Relaxed structures from a DFT study of these cases:
- Mg on Ga's site with added H near the interface of amorphous Al2O3 on amorphous InGa3Zn2O8
- Mg on Ga's site near the interface of amorphous Al2O3 on amorphous InGa3Zn2O8

They can include metastable forms and reference structures, such as a clean host or a free molecule. Learned potentials proposed many of the starting structures, and made any amorphous part.

A periodic cell (Al52Ga29In10MgO158Zn20, charge -1), relaxed in r2SCAN:
270
Lattice="11 0 0 0 11 0 0 0 25.3497" pbc="T T T"
Ga 8.352 3.89 0.221
O 7.854 9.362 0.22
O 0.269 9.889 0.27
In 2.494 3.892 0.43
Zn 7.561 0.317 0.708
Zn 3.59 0.672 0.679
O 5.604 7.184 0.746
Ga 9.572 9.073 0.926
Ga 5.527 5.223 0.953
Ga 3.407 7.327 1.004
O 3.67 5.458 1.145
O 5.766 3.177 1.199
O 8.929 5.449 1.157
O 1.489 7.711 1.192
In 10.963 6.171 1.257
O 8.978 2.806 1.593
O 2.975 2.283 1.673
Zn 10.921 2.843 1.698
O 3.282 10.089 1.711
O 0.348 0.961 1.752
Zn 1.43 9.703 1.889
O 8.975 10.54 2.124
O 6.267 0.33 2.171
O 0.778 4.442 2.321
O 9.851 7.78 2.327
Ga 6.038 2.076 2.606
O 6.006 5.494 2.784
Zn 8.284 6.393 2.771
O 3.901 7.809 2.77
O 7.242 7.99 3.094
Ga 10.277 0.354 3.161
Zn 8.702 3.671 3.259
Ga 5.601 7.276 3.294
Ga 3.836 9.838 3.435
Ga 2.827 1.998 3.455
In 7.285 10.002 3.478
O 0.372 9.81 3.587
O 7.303 2.431 3.9
O 4.655 2.511 3.859
Zn 4.788 4.553 3.902
O 0.95 6.703 3.865
Ga 10.705 8.051 3.959
O 2.852 0.325 4.109
Ga 1.273 4.793 4.071
O 10.032 1.86 4.253
O 8.742 5.23 4.293
Zn 2.798 7.116 4.365
O 5.409 9.757 4.381
O 1.759 2.921 4.582
O 3.108 5.182 4.636
O 8.699 10.678 4.899
O 2.945 8.916 5.025
O 5.113 7.208 5.118
Zn 1.588 10.337 5.117
Ga 8.332 1.521 5.18
Ga 5.5 2.43 5.56
O 5.946 4.227 5.581
O 10.007 7.989 5.623
O 0.545 4.681 5.82
Zn 10.742 2.878 5.862
Ga 4.614 8.85 5.961
O 6.677 1.119 6.067
In 7.871 4.979 6.219
Zn 4.875 5.827 6.378
O 8.789 2.843 6.474
In 2.461 3.848 6.529
Zn 10.792 6.335 6.58
O 4.073 2.425 6.741
In 9.196 9.599 6.701
O 0.54 10.307 6.675
O 4.568 10.466 6.974
O 7.156 9.182 7.199
O 1.423 7.117 7.293
O 0.985 2.423 7.443
Ga 6.344 10.815 7.373
O 9.291 5.672 7.494
O 6.429 6.006 7.534
Zn 1.6 0.571 7.737
O 3.684 5.086 7.688
O 4.278 8.066 7.741
Ga 0.9 8.752 7.763
O 8.922 0.258 8.087
Ga 4.505 1.98 8.472
In 8.105 2.222 8.464
O 10.182 8.848 8.509
Zn 2.925 6.692 8.588
O 6.184 1.192 8.668
In 6.283 7.798 8.725
Ga 3.935 9.787 8.657
O 2.084 9.647 8.795
O 3.226 0.791 8.924
Ga 5.571 4.87 8.95
O 7.224 4.014 9.058
Ga 0.422 2.729 9.233
Zn 8.916 5.136 9.297
O 9.696 3.2 9.53
O 5.566 9.712 9.605
O 4.585 3.345 9.686
O 0.287 0.876 9.771
O 1.685 3.917 9.802
Ga 9.639 10.91 9.798
O 5.119 6.369 9.862
O 7.898 7.255 9.961
Ga 9.628 7.862 9.974
Zn 1.962 0.069 10.32
O 10.288 6.211 10.326
O 2.31 7.003 10.402
Zn 6.368 0.256 10.537
O 8.255 0.993 10.558
Ga 3.154 3.396 10.857
O 9.804 9.463 11.019
In 1.064 5.538 11.15
O 3.115 9.908 11.289
Mg 4.025 6.847 11.412
O 2.517 1.777 11.59
In 9.157 2.596 11.652
Zn 7.614 6.319 11.695
O 3.37 4.84 11.942
O 5.435 1.174 11.986
O 0.069 3.415 11.986
O 8.283 4.529 12.122
Zn 3.777 0.377 12.402
O 5.856 6.799 12.505
Ga 2.203 9.031 12.586
Ga 1.025 1.617 12.732
O 10.291 1.004 12.828
O 8.365 7.868 12.93
Ga 9.733 9.117 12.879
O 3.357 7.729 13.13
O 0.53 8.377 13.088
Zn 4.805 5.076 13.171
O 0.641 5.641 13.245
Ga 6.206 1.991 13.403
Ga 6.607 8.21 13.532
O 1.967 10.869 13.453
O 8.066 2.162 13.607
O 6.103 3.795 13.651
Al 0.112 4.042 13.67
Al 7.915 4.166 13.821
O 6.438 10.02 13.753
O 1.268 2.777 14.104
Al 0.702 7.026 14.28
O 9.657 10.028 14.473
Ga 9.439 0.958 14.601
O 9.595 4.07 14.584
O 7.517 5.645 14.822
Al 3.708 7.541 14.91
O 4.235 5.737 14.992
O 5.482 1.426 15.054
O 5.779 7.645 15.159
O 3.358 9.349 15.196
Al 2.006 10.502 15.2
O 2.072 6.774 15.313
O 10.334 7.281 15.335
Al 6.412 10.876 15.27
O 3.215 3.434 15.642
Al 5.886 5.82 15.681
Al 2.607 5.104 15.848
Al 8.781 6.515 15.775
O 8.004 0.405 15.874
O 10.518 1.89 15.916
Al 1.539 2.559 15.864
O 2.319 0.973 16.042
Al 9.97 9.001 15.954
Al 4.753 2.757 16.133
O 0.82 4.281 16.131
O 8.304 8.238 16.139
O 0.677 9.686 16.071
Al 9.906 3.592 16.387
O 5.835 4.152 16.495
O 5.752 9.853 16.535
Al 6.631 8.265 16.75
Al 4.097 9.399 16.816
O 8.151 2.884 16.94
O 9.036 5.19 16.952
O 4.074 7.673 17.027
O 6.738 6.405 17.206
Al 7.371 4.411 17.37
Al 8.031 1.222 17.451
O 4.403 1.936 17.639
O 2.689 5.326 17.611
O 2.924 10.234 17.704
O 1.609 2.532 17.83
Al 1.175 9.642 17.809
Al 2.764 1.06 17.935
O 10.254 9.123 18.137
O 10.371 3.473 18.234
Al 1.238 4.363 18.214
Al 2.914 6.983 18.156
O 6.623 0.635 18.349
O 1.465 7.976 18.25
O 9.418 0.821 18.484
O 6.916 8.57 18.482
O 0.935 0.212 18.627
Al 10.987 1.816 18.562
O 0.187 5.756 18.582
Al 7.32 6.858 18.94
Al 9.542 5.064 18.959
Al 10.816 7.45 18.967
O 7.577 4.785 19.094
O 9.061 6.877 19.11
Al 5.222 1.577 19.198
Al 6.457 10.093 19.399
Al 9.528 10.265 19.359
O 3.485 0.974 19.68
O 4.798 9.377 19.655
O 3.529 6.829 19.786
O 1.936 4.269 20.033
O 6.035 2.927 20.13
O 6.031 6.461 20.098
O 8.035 10.09 20.25
O 0.519 1.9 20.288
Al 1.042 0.159 20.503
Al 6.219 4.716 20.517
O 5.789 0.479 20.633
Al 4.971 7.848 20.641
O 2.18 9.762 20.607
O 9.857 4.71 20.685
O 0.26 7.507 20.688
Al 3.856 10.503 20.678
Al 3 5.496 20.792
O 10.501 10.326 20.801
Al 1.38 3.063 21.219
O 4.433 4.613 21.38
Al 6.637 1.838 21.479
Al 0.122 5.831 21.539
Al 1.807 8.154 21.537
O 6.314 8.592 21.631
O 1.881 6.253 21.926
O 3.665 8.209 21.898
Al 7.681 9.569 21.907
O 8.317 2.346 21.976
O 7.253 4.885 22.032
Al 8.94 4.218 22.145
O 2.75 2.456 22.242
O 1.077 0.392 22.303
O 0.5 3.996 22.399
O 3.99 10.942 22.49
Al 10.695 10.169 22.611
Al 4.189 3.405 22.657
O 9.166 9.051 22.738
O 5.688 2.475 22.843
O 9.853 6.035 22.775
O 7.177 0.093 22.87
Al 2.553 0.836 23.049
O 0.887 8.817 23.045
Al 6.634 5.764 23.448
Al 8.507 1.356 23.463
O 5.06 6.383 23.455
Al 4.273 7.906 23.493
Al 5.446 10.798 23.532
Al 9.306 7.467 23.56
O 10.005 0.474 23.89
O 9.311 3.765 23.937
Al 0.077 3.971 24.07
O 7.636 7.105 24.051
O 5.437 9.14 24.164
O 4.079 3.489 24.421
O 2.942 8.009 24.644
O 2.147 0.563 24.706
Al 5.74 2.6 24.763
O 6.679 4.572 24.826
Al 1.113 8.376 24.785
O 5.158 0.869 24.9
O 7.567 1.919 24.867
O 0.953 5.17 25.004
O 10.322 7.692 24.999
O 0.547 2.597 25.083
Al 6.635 8.191 25.079
Al 0.433 0.749 25.23

A periodic cell (Al52Ga29In10MgO158Zn20, charge -1), relaxed in HSE06:
270
Lattice="11 0 0 0 11 0 0 0 25.3497" pbc="T T T"
Ga 8.37 3.93 0.221
O 7.873 9.348 0.219
O 0.278 9.89 0.27
In 2.523 3.888 0.403
Zn 7.553 0.293 0.69
Zn 3.59 0.674 0.665
O 5.62 7.182 0.714
Ga 5.539 5.229 0.936
Ga 9.586 9.065 0.93
Ga 3.429 7.325 0.976
O 3.684 5.459 1.104
O 8.949 5.483 1.139
O 5.786 3.167 1.19
In 10.978 6.176 1.238
O 1.507 7.706 1.168
O 8.979 2.849 1.593
O 0.338 0.978 1.731
O 2.971 2.295 1.664
Zn 10.926 2.864 1.661
O 3.281 10.114 1.732
Zn 1.439 9.688 1.884
O 8.986 10.525 2.136
O 6.287 0.322 2.169
O 0.752 4.466 2.328
O 9.882 7.781 2.332
Ga 6.051 2.065 2.597
O 3.93 7.815 2.731
O 5.995 5.496 2.764
Zn 8.308 6.389 2.776
Ga 10.293 0.363 3.137
O 7.254 7.986 3.087
Zn 8.684 3.631 3.294
Ga 5.614 7.277 3.28
Ga 2.836 2.003 3.448
Ga 3.849 9.862 3.445
In 7.295 9.992 3.47
O 0.38 9.822 3.588
O 4.666 2.502 3.844
O 7.292 2.383 3.922
Zn 4.804 4.541 3.899
O 0.976 6.72 3.869
Ga 10.728 8.059 3.966
O 2.859 0.339 4.119
Ga 1.285 4.809 4.062
O 10.01 1.821 4.273
O 8.691 5.209 4.301
Zn 2.834 7.119 4.302
O 5.424 9.75 4.37
O 1.769 2.94 4.559
O 3.122 5.186 4.622
O 8.65 10.637 4.944
O 2.968 8.911 5.003
O 5.116 7.205 5.099
Zn 1.606 10.321 5.123
Ga 8.316 1.477 5.216
Ga 5.495 2.409 5.555
O 5.928 4.21 5.588
O 10.054 7.986 5.639
O 0.549 4.686 5.801
Zn 10.698 2.911 5.867
Ga 4.632 8.842 5.952
O 6.662 1.118 6.123
In 7.824 4.968 6.222
Zn 4.839 5.837 6.369
O 8.766 2.82 6.486
In 2.448 3.828 6.505
Zn 10.8 6.313 6.625
O 4.052 2.405 6.714
In 9.132 9.533 6.715
O 0.591 10.264 6.705
O 4.566 10.441 6.971
O 7.112 9.135 7.222
O 0.95 2.455 7.434
Ga 6.336 10.78 7.417
O 9.257 5.638 7.469
O 1.387 7.044 7.495
O 6.373 5.999 7.553
O 3.66 5.052 7.671
O 4.254 8.049 7.728
Zn 1.484 0.584 7.785
Ga 0.887 8.726 7.804
O 8.838 0.224 8.097
Ga 4.448 1.906 8.432
In 8.045 2.206 8.472
O 10.14 8.816 8.479
Ga 3.887 9.772 8.637
O 6.133 1.161 8.699
Zn 2.985 6.681 8.702
In 6.195 7.761 8.783
O 3.156 0.724 8.875
Ga 5.465 4.813 8.893
O 2.07 9.513 8.914
O 7.136 3.987 9.014
Ga 0.36 2.74 9.212
Zn 8.808 5.158 9.269
O 9.636 3.197 9.529
O 4.492 3.279 9.636
O 5.519 9.696 9.584
O 0.251 0.858 9.677
O 1.623 3.928 9.799
O 4.899 6.291 9.816
Ga 9.585 10.934 9.803
O 7.856 7.196 9.921
Ga 9.556 7.873 9.947
O 10.217 6.229 10.326
Zn 1.932 0.045 10.363
Zn 6.284 0.246 10.573
O 8.214 1.008 10.578
O 2.244 6.95 10.679
Ga 3.08 3.301 10.817
O 9.776 9.467 10.991
In 0.886 5.418 11.19
O 2.993 9.828 11.36
O 2.408 1.721 11.522
In 9.129 2.617 11.662
Mg 4.281 6.436 11.677
Zn 7.701 6.34 11.772
O 10.98 3.558 11.978
O 3.373 4.612 12.034
Ga 2.222 8.323 11.976
O 5.314 1.046 12.067
O 8.193 4.484 12.146
O 6.016 7.06 12.352
Zn 3.673 0.174 12.553
O 10.287 1.129 12.844
Ga 1.076 1.569 12.84
Ga 9.838 9.091 12.858
O 8.483 7.863 12.989
O 0.608 8.341 13.005
O 3.398 7.52 13.112
O 0.655 5.652 13.304
Ga 6.169 1.893 13.418
Ga 6.688 8.286 13.51
O 1.971 0.097 13.557
O 8.015 2.146 13.621
O 5.971 3.703 13.68
Al 0.056 4.071 13.684
Zn 4.097 4.232 13.725
Al 7.814 4.108 13.832
O 6.557 10.08 13.801
O 1.271 2.869 14.095
Al 0.743 7.07 14.282
O 9.722 10.054 14.431
Ga 9.444 0.972 14.591
O 9.551 4.055 14.599
O 7.503 5.615 14.804
Al 3.717 7.532 14.862
O 5.515 1.394 15.128
O 4.205 5.734 15.053
O 5.794 7.642 15.119
O 3.383 9.344 15.155
Al 2.026 10.503 15.188
O 10.347 7.304 15.308
Al 6.478 10.877 15.333
O 2.075 6.807 15.358
O 3.297 3.458 15.513
Al 5.884 5.825 15.629
Al 8.79 6.517 15.72
O 8.076 0.408 15.914
O 10.549 1.925 15.907
Al 1.475 2.542 15.861
Al 2.574 5.145 15.911
Al 9.979 9.011 15.909
O 2.312 0.99 16.073
O 8.314 8.239 16.116
O 0.69 9.684 16.067
Al 4.805 2.738 16.167
O 0.872 4.294 16.159
Al 9.882 3.6 16.398
O 5.852 4.154 16.487
O 5.772 9.836 16.543
Al 6.629 8.239 16.733
Al 4.107 9.39 16.776
O 9.052 5.213 16.931
O 8.161 2.905 16.956
O 4.108 7.679 17.042
O 6.748 6.394 17.182
Al 7.381 4.455 17.35
Al 8.057 1.246 17.478
O 4.391 1.973 17.668
O 2.711 5.323 17.655
O 2.941 10.228 17.675
O 1.621 2.549 17.833
Al 1.188 9.64 17.8
Al 2.762 1.054 17.934
O 10.381 3.484 18.233
Al 1.243 4.367 18.234
Al 2.944 6.999 18.165
O 10.283 9.13 18.156
O 6.631 0.646 18.336
O 1.486 7.978 18.258
O 9.444 0.839 18.499
O 6.923 8.557 18.467
O 0.962 0.22 18.621
Al 0.009 1.829 18.569
O 0.197 5.762 18.59
Al 7.335 6.856 18.927
Al 9.551 5.081 18.96
Al 10.832 7.46 18.969
O 7.592 4.801 19.08
O 9.075 6.884 19.107
Al 5.23 1.577 19.209
Al 6.472 10.089 19.38
Al 9.552 10.273 19.357
O 3.501 0.956 19.677
O 4.818 9.38 19.658
O 3.552 6.833 19.795
O 1.944 4.276 20.046
O 6.053 2.934 20.131
O 6.052 6.462 20.096
O 8.052 10.086 20.227
O 0.547 1.904 20.287
Al 1.061 0.161 20.497
Al 6.237 4.721 20.514
O 5.821 0.488 20.625
Al 4.995 7.851 20.639
O 2.188 9.758 20.604
O 9.866 4.716 20.684
O 0.275 7.507 20.689
Al 3.861 10.487 20.674
Al 3.018 5.501 20.795
O 10.514 10.342 20.8
Al 1.397 3.066 21.224
O 4.447 4.61 21.38
Al 6.661 1.845 21.473
Al 0.138 5.833 21.528
Al 1.819 8.154 21.533
O 6.332 8.601 21.625
O 1.895 6.259 21.922
O 3.68 8.222 21.89
Al 7.698 9.575 21.887
O 8.335 2.353 21.978
O 7.269 4.886 22.03
Al 8.958 4.23 22.148
O 2.765 2.459 22.244
O 1.095 0.394 22.294
O 0.506 3.998 22.393
O 4.005 10.947 22.477
Al 4.214 3.397 22.648
Al 10.711 10.174 22.603
O 9.181 9.055 22.722
O 5.707 2.466 22.839
O 9.874 6.038 22.77
O 7.198 0.095 22.855
Al 2.568 0.835 23.038
O 0.898 8.822 23.04
Al 6.649 5.771 23.439
O 5.082 6.402 23.436
Al 8.52 1.355 23.456
Al 9.328 7.475 23.546
Al 4.295 7.923 23.481
Al 5.467 10.807 23.509
O 10.02 0.474 23.877
O 9.322 3.779 23.94
O 7.657 7.109 24.03
Al 0.087 3.971 24.062
O 5.46 9.152 24.15
O 4.104 3.482 24.41
O 2.963 8.026 24.633
O 2.152 0.563 24.692
Al 5.763 2.587 24.759
O 6.695 4.584 24.825
Al 1.127 8.386 24.777
O 5.168 0.863 24.888
O 7.582 1.903 24.861
O 0.971 5.149 25.008
O 10.34 7.7 24.988
O 0.555 2.593 25.065
Al 6.653 8.189 25.055
Al 0.441 0.749 25.216

A periodic cell (Al52Ga29In10MgO158Zn20, net moment 1 μB), relaxed in HSE06:
270
Lattice="11 0 0 0 11 0 0 0 25.3497" pbc="T T T"
Ga 8.367 3.928 0.217
O 7.867 9.354 0.218
O 0.277 9.893 0.268
In 2.525 3.891 0.398
Zn 7.535 0.296 0.685
Zn 3.589 0.68 0.663
O 5.615 7.185 0.706
Ga 5.539 5.231 0.937
Ga 9.582 9.073 0.923
Ga 3.432 7.324 0.974
O 3.684 5.459 1.11
O 8.942 5.483 1.141
O 5.786 3.175 1.19
In 10.971 6.18 1.226
O 1.507 7.706 1.168
O 8.974 2.853 1.599
O 0.338 0.988 1.725
O 2.969 2.301 1.667
Zn 10.923 2.874 1.652
O 3.278 10.124 1.739
Zn 1.439 9.682 1.878
O 8.98 10.529 2.137
O 6.282 0.336 2.177
O 0.738 4.477 2.332
O 9.877 7.786 2.327
Ga 6.045 2.079 2.601
O 3.929 7.818 2.734
O 5.993 5.503 2.768
Zn 8.305 6.403 2.769
Ga 10.293 0.372 3.121
O 7.249 7.993 3.096
Zn 8.667 3.66 3.281
Ga 5.611 7.282 3.287
Ga 2.826 2.011 3.449
Ga 3.846 9.879 3.449
In 7.288 10 3.464
O 0.374 9.829 3.584
O 4.657 2.521 3.848
O 7.28 2.409 3.934
Zn 4.789 4.558 3.895
O 0.966 6.73 3.888
Ga 10.719 8.069 3.959
O 2.858 0.352 4.134
Ga 1.27 4.82 4.063
O 10.007 1.812 4.278
O 8.695 5.227 4.307
Zn 2.827 7.126 4.29
O 5.418 9.759 4.379
O 1.754 2.949 4.562
O 3.111 5.192 4.639
O 2.957 8.914 5.005
O 8.618 10.649 4.957
O 5.117 7.21 5.111
Zn 1.593 10.323 5.113
Ga 8.314 1.496 5.212
Ga 5.494 2.436 5.551
O 5.925 4.237 5.597
O 10.051 8.002 5.64
Zn 10.717 2.9 5.84
O 0.537 4.695 5.809
Ga 4.617 8.844 5.948
O 6.662 1.153 6.142
In 7.829 4.98 6.218
Zn 4.847 5.844 6.384
O 8.77 2.844 6.489
In 2.452 3.852 6.497
Zn 10.778 6.323 6.598
O 4.051 2.425 6.718
In 9.115 9.544 6.705
O 0.588 10.272 6.707
O 4.553 10.436 6.976
O 7.101 9.148 7.24
O 0.959 2.462 7.427
Ga 6.321 10.794 7.394
O 9.226 5.704 7.493
O 1.339 7.042 7.53
O 6.373 6.002 7.591
O 3.658 5.07 7.694
O 4.236 8.044 7.739
Zn 1.503 0.597 7.753
Ga 0.867 8.738 7.801
O 8.841 0.234 8.092
Ga 4.438 1.911 8.431
In 8.03 2.197 8.456
O 10.117 8.827 8.484
Ga 3.874 9.772 8.644
O 6.118 1.153 8.704
Zn 2.949 6.691 8.672
In 6.179 7.782 8.778
O 3.145 0.724 8.87
Ga 5.468 4.821 8.917
O 2.06 9.496 8.922
O 7.134 3.977 9.043
Ga 0.357 2.727 9.193
Zn 8.827 5.08 9.244
O 9.635 3.187 9.528
O 4.474 3.285 9.64
O 5.481 9.687 9.618
O 0.245 0.862 9.675
O 1.588 3.938 9.812
Ga 9.586 10.941 9.793
O 4.932 6.299 9.87
Ga 9.508 7.911 9.942
O 7.77 7.364 10.065
Zn 1.911 0.024 10.347
O 10.068 6.236 10.435
Zn 6.271 0.241 10.566
O 8.208 0.997 10.578
O 2.21 6.911 10.704
Ga 3.051 3.287 10.809
O 9.82 9.486 11.002
In 0.807 5.403 11.194
O 2.974 9.816 11.358
O 2.392 1.705 11.508
Mg 4.136 6.359 11.623
In 9.128 2.582 11.672
Zn 7.995 6.323 11.781
O 10.96 3.545 12.004
Ga 2.224 8.315 11.99
O 5.308 1.033 12.073
O 3.356 4.569 12.054
O 8.199 4.462 12.163
O 6.077 7.049 12.382
Zn 3.657 0.176 12.533
O 10.285 1.091 12.85
Ga 1.07 1.553 12.836
Ga 9.901 9.146 12.861
O 8.532 7.88 12.983
O 0.628 8.335 13.032
O 3.468 7.512 13.074
O 0.604 5.655 13.308
Ga 6.169 1.88 13.417
O 1.967 0.083 13.548
O 8.015 2.13 13.624
Ga 6.847 8.358 13.631
O 5.975 3.695 13.677
Al 0.06 4.058 13.719
Zn 4.088 4.18 13.738
Al 7.819 4.081 13.847
O 6.619 10.129 13.81
O 1.286 2.85 14.086
Al 0.713 7.058 14.309
O 9.723 10.041 14.457
Ga 9.452 0.96 14.609
O 9.541 4.026 14.612
O 7.509 5.626 14.773
Al 3.724 7.522 14.837
O 4.222 5.727 15.034
O 5.525 1.395 15.136
O 5.812 7.625 15.051
O 3.392 9.33 15.133
Al 2.038 10.497 15.18
O 2.089 6.795 15.32
O 10.34 7.295 15.357
Al 6.497 10.899 15.362
O 3.309 3.451 15.511
Al 5.894 5.8 15.626
Al 8.775 6.51 15.751
O 8.095 0.403 15.937
O 10.561 1.914 15.908
Al 1.48 2.53 15.857
Al 2.575 5.137 15.898
Al 9.985 9.011 15.964
O 2.329 0.984 16.064
O 0.874 4.29 16.114
O 8.281 8.245 16.07
O 0.709 9.675 16.055
Al 4.81 2.73 16.176
Al 9.882 3.583 16.406
O 5.866 4.144 16.483
O 5.776 9.813 16.517
Al 6.62 8.228 16.749
Al 4.111 9.382 16.758
O 9.04 5.192 16.931
O 8.164 2.886 16.97
O 4.134 7.665 17.013
O 6.754 6.396 17.16
Al 7.383 4.427 17.369
Al 8.06 1.233 17.504
O 2.713 5.321 17.637
O 4.397 1.971 17.674
O 2.954 10.222 17.659
O 1.629 2.55 17.818
Al 1.209 9.639 17.784
Al 2.771 1.049 17.933
O 10.27 9.126 18.099
O 10.391 3.479 18.226
Al 1.258 4.361 18.245
Al 2.959 6.996 18.152
O 1.495 7.974 18.235
O 6.625 0.624 18.331
O 9.457 0.834 18.503
O 6.928 8.546 18.471
O 0.973 0.214 18.606
Al 0.019 1.822 18.564
O 0.203 5.754 18.566
Al 7.34 6.844 18.938
Al 9.559 5.077 18.957
Al 10.845 7.447 18.95
O 7.592 4.807 19.083
O 9.085 6.882 19.079
Al 5.232 1.564 19.216
Al 9.561 10.261 19.345
Al 6.472 10.072 19.403
O 4.811 9.371 19.641
O 3.502 0.945 19.674
O 3.557 6.825 19.782
O 1.949 4.273 20.04
O 6.062 2.924 20.128
O 6.051 6.454 20.094
O 8.065 10.088 20.22
O 0.56 1.899 20.276
Al 1.072 0.154 20.489
Al 6.229 4.713 20.525
O 5.824 0.477 20.625
Al 4.996 7.848 20.632
O 2.19 9.748 20.59
O 9.87 4.719 20.678
O 0.281 7.501 20.669
Al 3.862 10.473 20.674
Al 3.022 5.499 20.792
O 10.531 10.322 20.78
Al 1.399 3.063 21.223
O 4.448 4.603 21.374
Al 6.668 1.834 21.478
Al 0.14 5.833 21.528
Al 1.82 8.152 21.526
O 6.341 8.618 21.586
O 1.898 6.259 21.916
O 3.684 8.223 21.881
Al 7.707 9.584 21.884
O 8.341 2.356 21.974
O 7.27 4.886 22.029
Al 8.96 4.23 22.145
O 2.765 2.457 22.241
O 1.099 0.389 22.283
O 0.506 3.999 22.386
O 4.005 10.945 22.473
Al 4.215 3.392 22.647
Al 10.716 10.173 22.594
O 9.186 9.059 22.716
O 7.202 0.104 22.847
O 5.708 2.461 22.836
O 9.875 6.04 22.764
Al 2.568 0.833 23.034
O 0.899 8.818 23.032
Al 6.651 5.772 23.438
O 5.085 6.406 23.417
Al 8.528 1.364 23.457
Al 9.328 7.477 23.541
Al 4.292 7.923 23.477
Al 5.468 10.813 23.506
O 10.027 0.477 23.869
O 9.324 3.78 23.937
O 7.657 7.114 24.024
Al 0.089 3.973 24.058
O 5.465 9.152 24.132
O 4.106 3.482 24.407
O 2.963 8.028 24.631
O 2.154 0.563 24.688
Al 5.764 2.59 24.757
O 6.693 4.587 24.822
Al 1.127 8.387 24.773
O 5.175 0.862 24.891
O 7.585 1.909 24.86
O 0.972 5.151 25.005
O 10.338 7.703 24.985
Al 6.652 8.192 25.048
O 0.558 2.597 25.06
Al 0.442 0.752 25.211
